Relaxed structures from a DFT study of these cases:
- a Si dangling bond (backed by three Si, a centre of the Pb family) with P in place of the Si near the interface of Si4O5N2 on Si(001)
- a Si dangling bond (backed by three Si, a centre of the Pb family) near the interface of Si4O5N2 on Si(001)

They can include metastable forms and reference structures, such as a clean host or a free molecule. Learned potentials proposed many of the starting structures, and made any amorphous part.

A periodic cell (H5N22O54PSi153, charge +1, net moment 1 μB), relaxed in HSE06:
235
Lattice="11.5491 0 0 0 11.5491 0 -0.5436 -0.5228 28.8671" pbc="T T T"
O 10.912 7.279 0.157
O 0.39 11.351 0.343
O 3.299 11.32 0.362
Si 10.296 11.417 0.518
Si 9.297 3.831 0.565
O 5.148 6.029 0.62
Si 4.942 11.252 0.626
Si 2.194 3.561 0.656
Si 4.577 7.54 0.676
Si 5.177 3.286 0.821
Si 9.472 7.442 0.99
Si 2.276 7.583 1.039
Si 1.842 11.351 1.145
Si 9.563 1.789 1.833
O 5.557 8.077 1.862
Si 9.551 9.57 1.974
Si 5.484 1.463 2.143
Si 5.467 5.233 2.052
Si 1.8 5.522 2.052
Si 9.382 5.513 2.227
Si 1.839 1.835 2.255
Si 5.533 9.664 2.308
Si 1.814 9.414 2.406
Si 7.583 1.721 3.273
Si 11.354 1.863 3.427
Si 7.396 5.596 3.424
Si 11.401 5.554 3.436
Si 7.619 9.651 3.405
Si 3.651 5.555 3.525
Si 11.331 9.457 3.53
Si 3.702 1.724 3.642
Si 3.685 9.564 3.758
Si 7.498 3.648 4.748
Si 7.5 7.605 4.713
Si 7.585 -0.065 4.831
Si 11.356 7.494 4.827
Si 11.362 11.449 4.8
Si 3.702 3.684 4.936
Si 11.376 3.707 4.878
Si 3.703 7.507 4.895
Si 3.645 11.445 5.071
Si 9.404 7.533 6.147
Si 9.475 -0.1 6.206
Si 1.746 3.685 6.247
Si 5.649 3.672 6.23
Si 9.413 3.702 6.176
Si 1.735 7.535 6.197
Si 5.648 7.554 6.198
Si 5.664 11.429 6.235
Si 1.665 -0.11 6.265
Si 1.714 9.476 7.544
Si 9.446 9.482 7.517
Si 1.726 1.785 7.624
Si 5.629 1.77 7.608
Si 9.456 1.799 7.584
Si 1.747 5.628 7.589
Si 5.651 5.626 7.567
Si 9.418 5.63 7.553
Si 5.622 9.483 7.562
Si 3.681 1.757 8.929
Si 3.7 5.639 8.924
Si 11.354 5.638 8.932
Si 3.654 9.502 8.876
Si 7.542 9.497 8.919
Si 11.357 9.493 8.907
Si 7.54 1.764 8.955
Si 11.365 1.784 8.967
Si 7.537 5.63 8.968
Si -0.168 -0.155 10.315
Si 3.662 -0.162 10.289
Si 7.529 -0.15 10.328
Si -0.17 3.704 10.298
Si 3.687 3.683 10.265
Si 7.527 3.679 10.298
Si -0.169 7.594 10.272
Si 3.66 7.603 10.256
Si 7.534 7.589 10.286
Si 9.452 3.639 11.635
Si 1.774 3.675 11.638
Si 5.594 3.683 11.643
Si 9.469 7.618 11.631
Si 5.583 7.673 11.61
Si 1.766 -0.164 11.692
Si 5.568 -0.153 11.665
Si 9.463 -0.148 11.685
Si 1.748 7.579 11.657
Si 9.489 5.622 12.837
Si 5.535 5.705 12.838
Si 5.556 1.754 13.035
Si 1.76 5.607 12.957
Si 9.472 1.75 13.081
Si 1.752 1.77 13.052
Si 1.802 9.475 13.09
Si 5.608 9.535 13.11
Si 9.455 9.506 13.075
Si 7.518 5.785 14.03
Si -0.207 5.462 14.248
Si 3.699 5.709 14.303
Si 7.488 1.729 14.379
Si -0.154 9.452 14.415
Si -0.141 1.714 14.476
Si 3.652 1.833 14.457
Si 3.71 9.499 14.54
Si 7.554 9.63 14.502
Si 7.33 3.87 15.271
Si -0.121 7.386 15.528
Si 7.531 7.553 15.576
Si 3.614 3.84 15.725
Si -0.258 3.637 15.826
Si -0.09 -0.225 15.876
Si 3.654 -0.063 15.867
Si 3.738 7.502 15.872
Si 7.616 -0.014 16.038
Si 9.064 3.871 16.742
Si 5.626 4.458 16.785
Si 9.485 7.086 16.77
Si 5.784 6.809 16.942
Si 1.692 6.878 16.918
Si 1.71 4.38 17.039
P 1.79 11.079 17.069
Si 5.556 -0.034 17.314
N 9.289 5.435 17.407
Si 9.69 -0.042 17.481
O 8.29 2.765 17.752
O 5.362 10.111 18.194
O 6.034 3.952 18.323
O 1.371 7.763 18.255
N 5.644 1.352 18.414
N 9.751 7.641 18.404
O 9.454 10.232 18.448
O 10.206 1.119 18.538
O 1.993 3.668 18.495
O 6.295 6.979 18.493
Si 6.896 2.601 18.591
Si 9.692 6.018 18.946
Si 1.842 -0.057 19.301
Si 9.376 8.941 19.419
O 11.123 5.463 19.454
Si 4.415 9.941 19.529
N 3.549 -0.095 19.552
O 3.408 8.668 19.559
Si 1.804 8.369 19.678
Si 4.529 1.325 19.771
N 1.041 1.469 19.862
Si 7.135 7.067 19.882
Si 10.866 1.315 20.024
Si 1.918 3.03 19.985
N 7.792 8.67 20.015
N 1.179 9.999 20.018
O 7.403 2.311 20.087
N 8.481 5.932 20.123
N 3.466 2.514 20.552
O 1.35 7.113 20.696
O 10.375 9.035 20.744
O 7.547 -0.305 20.817
Si 0.442 5.71 20.807
O 5.396 9.721 20.792
O 10.621 -0.005 20.908
O 10.165 2.487 20.902
O 1.316 4.29 20.919
H 6.131 6.838 20.923
Si 6.997 9.744 21.068
Si 7.039 1.186 21.22
Si -0.092 10.193 21.166
N 5.356 1.162 21.316
Si 9.011 5.647 21.729
N 10.748 5.874 22.026
H 2.896 0.506 22.063
Si 3.869 1.602 22.054
O 8.637 4.152 22.208
Si 9.253 2.666 22.258
O 7.984 1.662 22.438
O 8.083 6.686 22.557
O 7.285 9.259 22.598
O 0.555 10.356 22.654
Si 7.21 7.808 23.314
O 5.625 7.418 23.373
O 3.947 2.029 23.627
O 10.153 2.434 23.571
H 1.258 4.743 23.727
Si 10.951 6.165 23.716
O 10.789 7.745 24.082
Si 1.007 10.88 24.148
H 7.068 4.376 24.346
N 0.846 5.458 24.31
O 3.222 8.082 24.349
O 2.507 -0.063 24.36
O 9.634 5.54 24.448
O 0.04 0.535 24.604
Si 4.702 7.507 24.697
Si 3.581 1.036 24.901
Si 10.483 1.653 24.939
N 7.816 7.748 24.918
N 0.877 9.479 25.122
N 7.106 4.952 25.174
Si 8.376 6.091 25.308
O 4.905 0.261 25.422
O 4.603 6.027 25.387
Si 10.905 8.75 25.352
Si 2.189 8.49 25.549
O 9.782 9.9 25.467
O 9.214 0.909 25.619
N 5.368 8.617 25.833
O 11.015 2.758 25.982
Si 1.337 5.541 25.96
Si 7.049 8.83 26.037
N 7.266 10.552 26.042
O 3.042 1.955 26.12
Si 5.736 5.146 26.174
O 1.802 7.065 26.22
Si 8.897 11.01 26.262
O 2.466 4.463 26.393
Si 5.918 -0.085 26.655
O 10.895 7.906 26.726
O 2.946 9.359 26.671
N 5.094 3.677 26.803
N 8.868 6.164 26.933
Si 3.4 3.288 27.003
N -0.007 5.242 27.004
Si 4.442 9.096 27.182
O 6.464 1.294 27.309
Si -0.408 3.604 27.343
O 6.297 6.024 27.431
Si 10.457 6.505 27.418
O 7.446 8.378 27.553
Si 6.064 2.748 27.93
Si 7.629 6.796 27.937
N 5.082 10.538 27.889
O 9.221 11.013 27.859
O 0.695 2.839 28.232
O 9.862 3.575 28.298
O 4.373 7.903 28.254
O 7.41 3.422 28.515
H 1.209 7.292 28.552
N 3.178 2.988 28.726
